Relaxed structures from a DFT study of Ga on Hf's site in HfZrO4 (Pc)

They can include metastable forms and reference structures, such as a clean host or a free molecule. Learned potentials proposed many of the starting structures, and made any amorphous part.

A periodic cell (GaHf23O96Zr24, charge -1), relaxed in HSE06:
144
Lattice="-5.2703 -10.0914 5.0721 -5.2277 5.0457 -10.1443 5.2845 -5.0457 -10.1443" pbc="T T T"
Zr -0.111 -1.188 -17.74
O -1.373 -4.859 -16.462
O -1.378 0.166 -16.472
O -0.679 -2.192 -15.926
Hf -2.414 -6.219 -15.198
Hf 0.204 -3.877 -15.199
Hf -2.424 -1.185 -15.2
O -3.789 -5.228 -13.916
O -1.16 -4.873 -13.934
O -3.778 -0.168 -13.937
O -1.16 0.184 -13.942
O -4.525 -7.908 -13.411
O -1.89 -7.229 -13.405
O -4.515 -2.854 -13.449
O 0.735 -2.867 -13.404
O -1.901 -2.18 -13.391
Zr -2.769 -8.902 -12.682
Zr -0.132 -6.237 -12.662
Zr 2.503 -3.86 -12.666
Zr -0.13 -1.186 -12.669
Zr -2.744 1.202 -12.672
Zr -5.392 -6.189 -12.627
Zr -2.801 -3.852 -12.619
O -4.013 -10.269 -11.403
O -1.39 -9.904 -11.417
O 1.238 -5.231 -11.394
O -1.409 -4.871 -11.391
O 3.87 -4.871 -11.398
O -4.015 -0.17 -11.396
O -1.387 0.186 -11.401
O -4.106 -5.144 -11.334
O -3.333 -7.878 -10.884
O -5.967 -7.278 -10.87
O -0.696 -7.235 -10.858
O 1.93 -2.854 -10.875
O -0.694 -2.192 -10.863
O -3.324 2.196 -10.865
O -3.334 -2.825 -10.85
O -5.945 -2.294 -10.843
Hf -2.431 -11.262 -10.149
Hf -5.059 -8.917 -10.137
Hf 0.201 -8.918 -10.148
Hf -2.461 -6.201 -10.125
Hf 2.831 -6.224 -10.135
Hf 0.199 -3.87 -10.132
Hf -2.433 -1.172 -10.133
Hf -5.057 1.17 -10.131
Ga -4.962 -3.746 -10.011
O -6.366 -4.814 -9.001
O -3.801 -10.273 -8.875
O -1.176 -9.918 -8.891
O 1.461 -5.226 -8.87
O -1.163 -4.869 -8.865
O 4.089 -4.886 -8.876
O -3.801 -0.174 -8.867
O -6.422 0.171 -8.865
O -1.175 0.189 -8.869
O -3.764 -5.229 -8.825
O -1.902 -12.281 -8.357
O -4.528 -7.903 -8.347
O 0.725 -7.922 -8.341
O -7.151 -7.188 -8.327
O -1.901 -7.231 -8.34
O 3.353 -7.237 -8.341
O -4.524 -2.863 -8.305
O 0.719 -2.87 -8.34
O -7.171 -2.157 -8.302
O -1.906 -2.177 -8.337
O -4.541 2.175 -8.333
Zr -5.375 -6.175 -7.664
Zr -0.136 -11.276 -7.613
Zr -2.77 -8.906 -7.602
Zr 2.495 -8.923 -7.608
Zr -0.134 -6.239 -7.6
Zr -8.006 -3.862 -7.628
Zr -2.757 -3.866 -7.591
Zr 2.497 -3.855 -7.598
Zr -5.384 -1.191 -7.588
Zr -0.147 -1.186 -7.6
Zr -2.767 1.191 -7.597
O -1.394 -9.917 -6.354
O -6.638 -4.853 -6.379
O -4.031 -10.271 -6.334
O 1.235 -10.287 -6.325
O -9.275 -5.226 -6.333
O -4.022 -5.235 -6.314
O 1.225 -5.24 -6.321
O -1.393 -4.873 -6.314
O -4.033 -0.182 -6.319
O -1.428 0.178 -6.321
O -0.709 -12.293 -5.826
O -3.327 -7.91 -5.788
O 1.925 -7.904 -5.811
O -0.711 -7.251 -5.805
O -5.961 -7.227 -5.81
O -8.58 -2.861 -5.793
O -3.336 -2.856 -5.785
O 1.906 -2.856 -5.809
O -5.959 -2.183 -5.772
O -0.721 -2.206 -5.793
O -3.346 2.197 -5.796
Hf 0.193 -13.95 -5.059
Hf -2.434 -11.267 -5.069
Hf -5.079 -8.902 -5.075
Hf 0.19 -8.925 -5.078
Hf -7.684 -6.215 -5.09
Hf -2.436 -6.231 -5.055
Hf -5.061 -3.869 -5.068
Hf 0.186 -3.884 -5.057
Hf -2.444 -1.182 -5.057
O -3.822 -10.281 -3.806
O -1.181 -9.915 -3.843
O -9.072 -5.23 -3.807
O -3.812 -5.222 -3.798
O -6.447 -4.866 -3.827
O -1.177 -4.885 -3.778
O -3.815 -0.179 -3.792
O -1.188 0.169 -3.795
O -1.912 -12.303 -3.312
O -4.569 -7.903 -3.28
O -7.188 -7.217 -3.276
O -1.923 -7.232 -3.257
O -4.544 -2.872 -3.255
O 0.719 -2.855 -3.27
O -1.916 -2.191 -3.258
Zr -2.793 -8.924 -2.531
Zr -0.149 -6.28 -2.48
Zr -5.411 -6.224 -2.539
Zr -2.771 -3.879 -2.516
Zr -0.147 -1.183 -2.524
O -1.58 -10.073 -1.397
O -4.119 -10.264 -1.25
O -4.045 -5.235 -1.261
O -1.412 -4.911 -1.236
O -3.369 -7.912 -0.723
O -5.992 -7.238 -0.742
O -3.344 -2.862 -0.719
O -0.725 -2.207 -0.731
Hf -2.463 -11.258 -0.01
Hf -5.106 -8.913 0.005
Hf -2.434 -6.275 0.018
O -3.824 -10.263 1.267
O -3.828 -5.235 1.264
O -4.559 -7.912 1.801

A periodic cell (GaHf23O96Zr24, charge -1), relaxed in DD-r2SCAN (20.5% exact exchange):
144
Lattice="-5.2573 -10.0683 5.0593 -5.2122 5.0342 -10.1186 5.2723 -5.0342 -10.1186" pbc="T T T"
Zr -0.106 -1.18 -17.694
O -1.357 -4.841 -16.418
O -1.362 0.172 -16.428
O -0.67 -2.18 -15.869
Hf -2.404 -6.2 -15.158
Hf 0.207 -3.867 -15.159
Hf -2.414 -1.177 -15.159
O -3.783 -5.22 -13.885
O -1.163 -4.85 -13.898
O -3.773 -0.173 -13.901
O -1.162 0.195 -13.907
O -4.517 -7.898 -13.365
O -1.89 -7.198 -13.358
O -4.507 -2.856 -13.404
O 0.729 -2.869 -13.357
O -1.902 -2.161 -13.343
Zr -2.756 -8.88 -12.649
Zr -5.372 -6.171 -12.594
Zr -0.127 -6.218 -12.629
Zr 2.501 -3.85 -12.633
Zr -2.789 -3.844 -12.586
Zr -0.126 -1.179 -12.635
Zr -2.732 1.2 -12.639
O -3.991 -10.247 -11.372
O -1.373 -9.875 -11.385
O 1.247 -5.22 -11.363
O -1.392 -4.852 -11.359
O 3.873 -4.853 -11.367
O -3.992 -0.172 -11.364
O -1.372 0.191 -11.369
O -4.079 -5.139 -11.306
O -3.317 -7.863 -10.841
O -5.945 -7.254 -10.827
O -0.688 -7.211 -10.816
O -3.323 -2.827 -10.8
O 1.931 -2.849 -10.834
O -5.921 -2.287 -10.8
O -0.687 -2.182 -10.821
O -3.308 2.19 -10.822
Hf -2.422 -11.231 -10.122
Hf -5.043 -8.897 -10.111
Hf 0.203 -8.898 -10.121
Hf -2.453 -6.181 -10.101
Hf 2.826 -6.204 -10.108
Hf 0.201 -3.861 -10.106
Hf -2.425 -1.167 -10.106
Hf -5.04 1.168 -10.104
Ga -4.945 -3.736 -9.977
O -6.353 -4.79 -8.978
O -3.797 -10.254 -8.853
O -1.178 -9.884 -8.869
O 4.074 -4.864 -8.854
O -3.763 -5.211 -8.812
O 1.452 -5.219 -8.848
O -1.165 -4.847 -8.844
O -3.795 -0.179 -8.845
O -6.41 0.181 -8.844
O -1.177 0.198 -8.847
O -1.903 -12.238 -8.324
O -4.521 -7.892 -8.315
O 0.717 -7.913 -8.308
O -7.138 -7.157 -8.294
O -1.904 -7.198 -8.306
O 3.339 -7.207 -8.308
O -4.519 -2.863 -8.27
O 0.712 -2.872 -8.307
O -1.907 -2.157 -8.303
O -7.157 -2.138 -8.269
O -4.534 2.162 -8.299
Zr -0.132 -11.246 -7.594
Zr -2.758 -8.883 -7.582
Zr 2.492 -8.902 -7.589
Zr -5.358 -6.158 -7.643
Zr -0.131 -6.219 -7.581
Zr -7.979 -3.852 -7.609
Zr -2.746 -3.854 -7.572
Zr 2.495 -3.844 -7.577
Zr -5.366 -1.182 -7.567
Zr -0.142 -1.179 -7.58
Zr -2.756 1.19 -7.576
O -6.609 -4.835 -6.359
O 1.242 -10.264 -6.308
O -4.01 -10.248 -6.315
O -1.38 -9.887 -6.335
O -9.239 -5.214 -6.316
O -4 -5.224 -6.299
O 1.232 -5.228 -6.303
O -1.379 -4.854 -6.297
O -4.011 -0.182 -6.3
O -1.413 0.184 -6.303
O -0.702 -12.258 -5.797
O -3.313 -7.893 -5.759
O 1.925 -7.886 -5.782
O -5.939 -7.204 -5.781
O -0.704 -7.228 -5.776
O -8.551 -2.856 -5.764
O -3.321 -2.851 -5.755
O 1.907 -2.849 -5.78
O -0.713 -2.193 -5.763
O -3.332 2.191 -5.766
O -5.937 -2.17 -5.742
Hf -2.426 -11.236 -5.055
Hf -5.063 -8.882 -5.06
Hf 0.192 -8.904 -5.065
Hf -7.662 -6.196 -5.076
Hf -5.045 -3.86 -5.055
Hf 0.194 -13.918 -5.046
Hf -2.427 -6.211 -5.042
Hf 0.187 -3.873 -5.043
Hf -2.436 -1.174 -5.043
O -3.817 -10.262 -3.797
O -1.185 -9.88 -3.833
O -9.054 -5.223 -3.799
O -3.808 -5.214 -3.791
O -1.18 -4.862 -3.77
O -6.436 -4.844 -3.818
O -3.811 -0.183 -3.783
O -1.191 0.179 -3.786
O -1.912 -12.261 -3.293
O -4.562 -7.894 -3.259
O -7.175 -7.187 -3.255
O -1.923 -7.2 -3.237
O -4.538 -2.875 -3.234
O 0.711 -2.857 -3.249
O -1.918 -2.171 -3.237
Zr -2.78 -8.902 -2.523
Zr -0.144 -6.261 -2.473
Zr -5.393 -6.206 -2.531
Zr -2.76 -3.869 -2.509
Zr -0.143 -1.175 -2.517
O -1.563 -10.039 -1.385
O -4.022 -5.225 -1.256
O -4.096 -10.241 -1.245
O -1.397 -4.893 -1.231
O -3.356 -7.895 -0.706
O -5.971 -7.214 -0.725
O -3.33 -2.857 -0.703
O -0.718 -2.195 -0.715
Hf -2.454 -11.226 -0.01
Hf -5.091 -8.893 0.006
Hf -2.425 -6.256 0.018
O -3.82 -10.244 1.262
O -3.825 -5.228 1.258
O -4.554 -7.902 1.809

A periodic cell (GaHf23O96Zr24, charge -1), relaxed in r2SCAN:
144
Lattice="-5.2808 -10.1022 5.078 -5.2348 5.0511 -10.1561 5.2962 -5.0511 -10.1561" pbc="T T T"
Zr -0.104 -1.184 -17.762
O -1.366 -4.857 -16.475
O -1.371 0.173 -16.485
O -0.672 -2.19 -15.927
Hf -2.413 -6.221 -15.217
Hf 0.21 -3.879 -15.217
Hf -2.423 -1.181 -15.219
O -3.784 -0.176 -13.952
O -1.162 0.198 -13.959
O -3.793 -5.242 -13.934
O -1.162 -4.863 -13.949
O -4.53 -2.868 -13.455
O -4.541 -7.926 -13.416
O -1.901 -7.22 -13.408
O 0.729 -2.88 -13.407
O -1.912 -2.167 -13.395
Zr -2.767 -8.91 -12.699
Zr -0.126 -6.239 -12.678
Zr 2.514 -3.863 -12.682
Zr -0.124 -1.183 -12.684
Zr -2.743 1.204 -12.688
Zr -5.393 -6.192 -12.642
Zr -2.798 -3.856 -12.637
O -4.011 -10.281 -11.411
O -1.382 -9.907 -11.424
O 1.249 -5.238 -11.402
O -1.402 -4.869 -11.398
O 3.887 -4.868 -11.406
O -4.012 -0.17 -11.404
O -1.381 0.193 -11.408
O -4.103 -5.152 -11.343
O -3.333 -7.884 -10.881
O -5.971 -7.281 -10.864
O -0.691 -7.239 -10.854
O 1.94 -2.855 -10.871
O -0.69 -2.192 -10.86
O -3.323 2.201 -10.86
O -3.335 -2.829 -10.844
O -5.949 -2.292 -10.842
Hf -2.431 -11.269 -10.162
Hf -5.064 -8.926 -10.15
Hf 0.206 -8.928 -10.161
Hf -2.461 -6.203 -10.14
Hf 2.84 -6.225 -10.148
Hf 0.203 -3.874 -10.146
Hf -2.434 -1.169 -10.146
Hf -5.061 1.172 -10.144
Ga -4.966 -3.75 -10.02
O -6.38 -4.807 -9.01
O -3.808 -10.291 -8.885
O -1.178 -9.915 -8.901
O 1.464 -5.239 -8.88
O -1.165 -4.861 -8.876
O 4.097 -4.878 -8.887
O -3.807 -0.182 -8.878
O -6.434 0.184 -8.876
O -1.177 0.202 -8.879
O -3.773 -5.234 -8.843
O -1.914 -12.277 -8.356
O -4.544 -7.921 -8.346
O 0.717 -7.942 -8.339
O -7.173 -7.18 -8.324
O -1.915 -7.221 -8.339
O 3.351 -7.229 -8.34
O -4.54 -2.874 -8.299
O 0.712 -2.884 -8.339
O -1.918 -2.162 -8.335
O -7.19 -2.146 -8.303
O -4.557 2.167 -8.331
Zr -5.38 -6.179 -7.673
Zr -0.131 -11.284 -7.624
Zr -2.769 -8.914 -7.612
Zr 2.505 -8.932 -7.619
Zr -0.129 -6.241 -7.611
Zr -8.013 -3.866 -7.64
Zr -2.755 -3.867 -7.601
Zr 2.508 -3.858 -7.609
Zr -5.388 -1.186 -7.597
Zr -0.141 -1.183 -7.611
Zr -2.766 1.194 -7.606
O -1.389 -9.92 -6.354
O -6.641 -4.851 -6.379
O -4.031 -10.283 -6.335
O 1.245 -10.299 -6.327
O -9.283 -5.232 -6.336
O -4.021 -5.243 -6.319
O 1.235 -5.247 -6.323
O -1.388 -4.871 -6.317
O -4.032 -0.183 -6.319
O -1.423 0.186 -6.323
O -0.705 -12.302 -5.816
O -3.328 -7.917 -5.778
O 1.933 -7.91 -5.801
O -0.707 -7.256 -5.797
O -5.966 -7.231 -5.799
O -8.589 -2.862 -5.783
O -3.336 -2.858 -5.774
O 1.915 -2.858 -5.801
O -5.964 -2.181 -5.761
O -0.716 -2.204 -5.783
O -3.347 2.201 -5.786
Hf 0.197 -13.964 -5.067
Hf -2.435 -11.274 -5.076
Hf -5.084 -8.911 -5.081
Hf 0.193 -8.934 -5.086
Hf -7.695 -6.217 -5.097
Hf -2.437 -6.232 -5.063
Hf -5.067 -3.873 -5.076
Hf 0.189 -3.887 -5.064
Hf -2.446 -1.178 -5.064
O -3.828 -10.299 -3.81
O -1.184 -9.912 -3.845
O -9.089 -5.243 -3.812
O -3.82 -5.234 -3.805
O -6.46 -4.857 -3.832
O -1.18 -4.876 -3.783
O -3.823 -0.186 -3.797
O -1.192 0.182 -3.8
O -1.924 -12.3 -3.305
O -4.585 -7.923 -3.271
O -7.21 -7.209 -3.268
O -1.935 -7.223 -3.252
O 0.711 -2.868 -3.263
O -4.561 -2.886 -3.248
O -1.93 -2.176 -3.249
Zr -2.791 -8.931 -2.534
Zr -0.143 -6.281 -2.486
Zr -5.416 -6.226 -2.544
Zr -2.771 -3.882 -2.521
Zr -0.143 -1.179 -2.528
O -1.573 -10.074 -1.386
O -4.044 -5.243 -1.257
O -4.119 -10.276 -1.245
O -1.407 -4.908 -1.232
O -3.371 -7.92 -0.706
O -5.998 -7.241 -0.726
O -3.345 -2.863 -0.704
O -0.721 -2.205 -0.716
Hf -2.467 -11.266 -0.011
Hf -5.113 -8.922 0.004
Hf -2.434 -6.277 0.016
O -3.834 -10.282 1.268
O -3.837 -5.249 1.264
O -4.578 -7.931 1.815
